Relaxed structures from a DFT study of these cases:
- Cu (Fm-3m)
- pseudomorphic Cu on Pd(110)

They can include metastable forms and reference structures, such as a clean host or a free molecule. Learned potentials proposed many of the starting structures, and made any amorphous part.

Whole layers (CuPd11, net moment 4.3 μB), relaxed in r2SCAN+rVV10 with the first 3 atoms held:
12
Lattice="2.7509 0 0 0 3.8904 0 0 0 35.8" pbc="T T F"
Pd 0 0 2
Pd 1.375 1.945 3.376
Pd 0 0 4.751
Pd 1.375 1.945 6.139
Pd 0 0 7.506
Pd 1.375 1.945 8.888
Pd 0 0 10.263
Pd 1.375 1.945 11.641
Pd 0 0 13.025
Pd 1.375 1.945 14.386
Pd 0 0 15.877
Cu 1.375 1.945 16.892

Whole layers (CuPd11), relaxed in PBEsol with the first 3 atoms held:
12
Lattice="2.7403 0 0 0 3.8754 0 0 0 35.6618" pbc="T T F"
Pd 0 0 1.992
Pd 1.37 1.938 3.362
Pd 0 0 4.733
Pd 1.37 1.938 6.11
Pd 0 0 7.474
Pd 1.37 1.938 8.847
Pd 0 0 10.214
Pd 1.37 1.938 11.585
Pd 0 0 12.963
Pd 1.37 1.938 14.318
Pd 0 0 15.79
Cu 1.37 1.938 16.818

Whole layers (CuPd11), relaxed in rev-vdW-DF2 with the first 3 atoms held:
12
Lattice="2.769 0 0 0 3.916 0 0 0 36.0356" pbc="T T F"
Pd 0 0 2.013
Pd 1.385 1.958 3.398
Pd 0 0 4.782
Pd 1.385 1.958 6.175
Pd 0 0 7.553
Pd 1.385 1.958 8.94
Pd 0 0 10.322
Pd 1.385 1.958 11.707
Pd 0 0 13.099
Pd 1.385 1.958 14.47
Pd 0 0 15.956
Cu 1.385 1.958 17.007

Whole layers (CuPd11, net moment 3 μB), relaxed in RPBE with the first 3 atoms held:
12
Lattice="2.8144 0 0 0 3.9801 0 0 0 36.6255" pbc="T T F"
Pd 0 0 2.046
Pd 1.407 1.99 3.453
Pd 0 0 4.86
Pd 1.407 1.99 6.279
Pd 0 0 7.678
Pd 1.407 1.99 9.088
Pd 0 0 10.495
Pd 1.407 1.99 11.903
Pd 0 0 13.317
Pd 1.407 1.99 14.712
Pd 0 0 16.23
Cu 1.407 1.99 17.285

Whole layers (Cu2Pd11), relaxed in PBEsol with the first 3 atoms held:
13
Lattice="2.7403 0 0 0 3.8754 0 0 0 35.6618" pbc="T T F"
Pd 0 0 1.992
Pd 1.37 1.938 3.362
Pd 0 0 4.733
Pd 1.37 1.938 6.112
Pd 0.001 0 7.473
Pd 1.371 1.938 8.846
Pd 0.001 0 10.217
Pd 1.371 1.938 11.584
Pd 0.002 0 12.963
Pd 1.372 1.938 14.346
Pd 0.002 0 15.697
Cu 1.377 1.938 17.018
Cu 0.01 0 18.092

Whole layers (Cu2Pd11), relaxed in rev-vdW-DF2 with the first 3 atoms held:
13
Lattice="2.769 0 0 0 3.916 0 0 0 36.0356" pbc="T T F"
Pd 0 0 2.013
Pd 1.385 1.958 3.398
Pd 0 0 4.782
Pd 1.384 1.958 6.177
Pd 2.768 0 7.551
Pd 1.383 1.958 8.939
Pd 2.766 0 10.325
Pd 1.381 1.958 11.706
Pd 2.765 0 13.099
Pd 1.38 1.958 14.497
Pd 2.764 0 15.867
Cu 1.38 1.958 17.194
Cu 2.766 0 18.296

Whole layers (Cu2Pd11, net moment 2.7 μB), relaxed in RPBE with the first 3 atoms held:
13
Lattice="2.8144 0 0 0 3.9801 0 0 0 36.6255" pbc="T T F"
Pd 0 0 2.046
Pd 1.407 1.99 3.453
Pd 0 0 4.86
Pd 1.407 1.99 6.28
Pd 2.814 0 7.674
Pd 1.406 1.99 9.087
Pd 2.813 0 10.496
Pd 1.406 1.99 11.899
Pd 2.813 0 13.318
Pd 1.406 1.99 14.737
Pd 2.813 0 16.134
Cu 1.408 1.99 17.482
Cu 0.003 0 18.6

Whole layers (Cu2Pd11, net moment 4 μB), relaxed in r2SCAN+rVV10 with the first 3 atoms held:
13
Lattice="2.7509 0 0 0 3.8904 0 0 0 35.8" pbc="T T F"
Pd 0 0 2
Pd 1.375 1.945 3.376
Pd 0 0 4.751
Pd 1.375 1.945 6.14
Pd 0 0 7.502
Pd 1.375 1.945 8.885
Pd 0 0 10.264
Pd 1.375 1.945 11.631
Pd 0 0 13.035
Pd 1.375 1.945 14.38
Pd 0 0 15.894
Cu 1.375 1.945 16.893
Cu 1.375 0 18.159

Whole layers (Cu2Pd11, net moment 4.1 μB), relaxed in r2SCAN+rVV10 with the first 3 atoms held:
13
Lattice="2.7509 0 0 0 3.8904 0 0 0 35.8" pbc="T T F"
Pd 0 0 2
Pd 1.375 1.945 3.376
Pd 0 0 4.751
Pd 1.375 1.945 6.141
Pd 0 0 7.503
Pd 1.375 1.945 8.89
Pd 0 0 10.263
Pd 1.375 1.945 11.643
Pd 0 0 13.023
Pd 1.375 1.945 14.419
Pd 0 0 15.751
Cu 0 1.945 17.31
Cu 1.375 0 17.92

Whole layers (Cu2Pd11, net moment 4.1 μB), relaxed in r2SCAN+rVV10 with the first 3 atoms held:
13
Lattice="2.7509 0 0 0 3.8904 0 0 0 35.8" pbc="T T F"
Pd 0 0 2
Pd 1.375 1.945 3.376
Pd 0 0 4.751
Pd 1.375 1.945 6.14
Pd 0 0 7.503
Pd 1.375 1.945 8.886
Pd 0 0 10.261
Pd 1.375 1.945 11.639
Pd 0 0 13.013
Pd 1.375 1.945 14.425
Pd 0 0 15.73
Cu 0 1.945 17.121
Cu 0 0 18.353

Whole layers (Cu2Pd11, net moment 4.1 μB), relaxed in r2SCAN+rVV10 with the first 3 atoms held:
13
Lattice="2.7509 0 0 0 3.8904 0 0 0 35.8" pbc="T T F"
Pd 0 0 2
Pd 1.375 1.945 3.376
Pd 0 0 4.751
Pd 1.375 1.945 6.142
Pd 2.75 0 7.505
Pd 1.374 1.945 8.889
Pd 2.749 0 10.266
Pd 1.373 1.945 11.641
Pd 2.748 0 13.027
Pd 1.372 1.945 14.418
Pd 2.748 0 15.781
Cu 1.369 1.945 17.103
Cu 2.741 0 18.176

Whole layers (Cu3Pd11), relaxed in PBEsol with the first 3 atoms held:
14
Lattice="2.7403 0 0 0 3.8754 0 0 0 35.6618" pbc="T T F"
Pd 0 0 1.992
Pd 1.37 1.938 3.362
Pd 0 0 4.733
Pd 1.37 1.938 6.111
Pd 0 0 7.476
Pd 1.37 1.938 8.846
Pd 0 0 10.219
Pd 1.37 1.938 11.587
Pd 0 0 12.976
Pd 1.37 1.938 14.32
Pd 0 0 15.792
Cu 1.37 1.938 16.826
Cu 1.37 0 18.23
Cu 0 1.938 18.865

Whole layers (Cu3Pd11), relaxed in rev-vdW-DF2 with the first 3 atoms held:
14
Lattice="2.769 0 0 0 3.916 0 0 0 36.0356" pbc="T T F"
Pd 0 0 2.013
Pd 1.385 1.958 3.398
Pd 0 0 4.782
Pd 1.385 1.958 6.176
Pd 0 0 7.555
Pd 1.385 1.958 8.94
Pd 0 0 10.327
Pd 1.385 1.958 11.709
Pd 0 0 13.113
Pd 1.385 1.958 14.471
Pd 0 0 15.958
Cu 1.385 1.958 17.008
Cu 1.385 0 18.428
Cu 0 1.958 19.085

Whole layers (Cu3Pd11, net moment 2.9 μB), relaxed in RPBE with the first 3 atoms held:
14
Lattice="2.8144 0 0 0 3.9801 0 0 0 36.6255" pbc="T T F"
Pd 0 0 2.046
Pd 1.407 1.99 3.453
Pd 0 0 4.86
Pd 1.407 1.99 6.28
Pd 0 0 7.679
Pd 1.407 1.99 9.088
Pd 0 0 10.499
Pd 1.407 1.99 11.904
Pd 0 0 13.331
Pd 1.407 1.99 14.714
Pd 0 0 16.228
Cu 1.407 1.99 17.292
Cu 1.408 0 18.737
Cu 0 1.99 19.405

Whole layers (Cu3Pd11, net moment 4.2 μB), relaxed in r2SCAN+rVV10 with the first 3 atoms held:
14
Lattice="2.7509 0 0 0 3.8904 0 0 0 35.8" pbc="T T F"
Pd 0 0 2
Pd 1.375 1.945 3.376
Pd 0 0 4.751
Pd 1.375 1.945 6.14
Pd 0 0 7.507
Pd 1.375 1.945 8.889
Pd 0 0 10.266
Pd 1.375 1.945 11.642
Pd 0 0 13.035
Pd 1.375 1.945 14.392
Pd 0 0 15.872
Cu 1.375 1.945 16.917
Cu 1.375 0 18.19
Cu 1.375 1.945 19.447

Whole layers (Cu3Pd11, net moment 4.2 μB), relaxed in r2SCAN+rVV10 with the first 3 atoms held:
14
Lattice="2.7509 0 0 0 3.8904 0 0 0 35.8" pbc="T T F"
Pd 0 0 2
Pd 1.375 1.945 3.376
Pd 0 0 4.751
Pd 1.375 1.945 6.14
Pd 0 0 7.506
Pd 1.375 1.945 8.891
Pd 0 0 10.262
Pd 1.375 1.945 11.648
Pd 0 0 13.016
Pd 1.375 1.945 14.432
Pd 0 0 15.742
Cu 0 1.945 17.304
Cu 1.375 0 17.971
Cu 1.375 1.945 19.339

Whole layers (Cu3Pd11, net moment 4.1 μB), relaxed in r2SCAN+rVV10 with the first 3 atoms held:
14
Lattice="2.7509 0 0 0 3.8904 0 0 0 35.8" pbc="T T F"
Pd 0 0 2
Pd 1.375 1.945 3.376
Pd 0 0 4.751
Pd 1.376 1.945 6.141
Pd 0 0 7.508
Pd 1.375 1.945 8.888
Pd 2.75 0 10.268
Pd 1.374 1.945 11.642
Pd 2.749 0 13.039
Pd 1.373 1.945 14.39
Pd 2.747 0 15.878
Cu 1.371 1.945 16.9
Cu 1.372 0 18.302
Cu 2.747 1.945 18.929

Whole layers (Cu3Pd11, net moment 4.2 μB), relaxed in r2SCAN+rVV10 with the first 3 atoms held:
14
Lattice="2.7509 0 0 0 3.8904 0 0 0 35.8" pbc="T T F"
Pd 0 0 2
Pd 1.375 1.945 3.376
Pd 0 0 4.751
Pd 1.375 1.945 6.14
Pd 0 0 7.506
Pd 1.375 1.945 8.889
Pd 0 0 10.262
Pd 1.375 1.945 11.648
Pd 0 0 13.009
Pd 1.375 1.945 14.447
Pd 0 0 15.724
Cu 0 1.945 17.136
Cu 0 0 18.531
Cu 1.375 1.945 19.135

Whole layers (Cu3Pd11, net moment 4.2 μB), relaxed in r2SCAN+rVV10 with the first 3 atoms held:
14
Lattice="2.7509 0 0 0 3.8904 0 0 0 35.8" pbc="T T F"
Pd 0 0 2
Pd 1.375 1.945 3.376
Pd 0 0 4.751
Pd 1.375 1.945 6.139
Pd 0 0 7.504
Pd 1.375 1.945 8.89
Pd 0 0 10.259
Pd 1.375 1.945 11.648
Pd 0 0 13.012
Pd 1.375 1.945 14.447
Pd 0 0 15.729
Cu 0 1.945 17.151
Cu 0 0 18.388
Cu 0 1.945 19.639

Whole layers (CuPd11, net moment 4.1 μB), relaxed in r2SCAN+rVV10 with the first 3 atoms held:
12
Lattice="2.7509 0 0 0 3.8904 0 0 0 35.8" pbc="T T F"
Pd 0 0 2
Pd 1.375 1.945 3.376
Pd 0 0 4.751
Pd 1.375 1.945 6.141
Pd 0 0 7.509
Pd 1.375 1.945 8.89
Pd 0 0 10.268
Pd 1.375 1.945 11.653
Pd 0 0 13.036
Pd 1.375 1.945 14.38
Cu 0 0 15.727
Pd 1.375 1.945 16.934

Whole layers (CuPd11), relaxed in PBEsol with the first 3 atoms held:
12
Lattice="2.7403 0 0 0 3.8754 0 0 0 35.6618" pbc="T T F"
Pd 0 0 1.992
Pd 1.37 1.938 3.362
Pd 0 0 4.733
Pd 1.37 1.938 6.112
Pd 0 0 7.476
Pd 1.37 1.938 8.85
Pd 0 0 10.219
Pd 1.37 1.938 11.596
Pd 0 0 12.973
Pd 1.37 1.938 14.306
Cu 0 0 15.655
Pd 1.37 1.938 16.85

Whole layers (CuPd11), relaxed in rev-vdW-DF2 with the first 3 atoms held:
12
Lattice="2.769 0 0 0 3.916 0 0 0 36.0356" pbc="T T F"
Pd 0 0 2.013
Pd 1.385 1.958 3.398
Pd 0 0 4.782
Pd 1.385 1.958 6.177
Pd 0 0 7.555
Pd 1.385 1.958 8.943
Pd 0 0 10.327
Pd 1.385 1.958 11.718
Pd 0 0 13.109
Pd 1.385 1.958 14.457
Cu 0 0 15.82
Pd 1.385 1.958 17.035

Whole layers (CuPd11, net moment 2.7 μB), relaxed in RPBE with the first 3 atoms held:
12
Lattice="2.8144 0 0 0 3.9801 0 0 0 36.6255" pbc="T T F"
Pd 0 0 2.046
Pd 1.407 1.99 3.453
Pd 0 0 4.86
Pd 1.407 1.99 6.28
Pd 0 0 7.68
Pd 1.407 1.99 9.091
Pd 0 0 10.499
Pd 1.407 1.99 11.914
Pd 0 0 13.326
Pd 1.407 1.99 14.703
Cu 0 0 16.081
Pd 1.407 1.99 17.32
